Relaxed point defects in Pd2HfIn (Fm-3m)

Each is one defect in a periodic cell, named by the atoms that it adds and removes. Nearby atoms may have rearranged, and its site needn't be the most stable one. Unless it was free, the lattice is the bulk crystal's, which may come from another functional.

One interstitial He atom (HeHf4In4Pd8), relaxed in r2SCAN with the lattice free:
17
Lattice="0.0238 0.0259 -6.4336 6.7622 0.1609 -6.4586 -0.1043 -6.7144 -6.4111" pbc="T T T"
Hf 3.694 -6.198 -16.017
Pd 5.116 -4.772 -14.355
Hf 6.772 0.179 -12.881
In 6.648 -3.239 -12.766
Pd 5.014 -4.877 -11.396
Pd 5.017 -1.501 -11.167
Pd 1.651 -5.007 -11.147
Hf 6.625 -3.265 -9.651
In 3.313 -3.204 -9.631
He 2.499 -0.782 -9.419
Pd 1.589 -4.97 -8.021
Pd 5.052 -1.565 -8.047
Pd 1.358 -1.926 -7.859
Hf 3.304 -3.271 -6.423
In 3.304 0.02 -6.443
Pd 1.492 -1.791 -4.955
In 0.055 0.005 -3.196
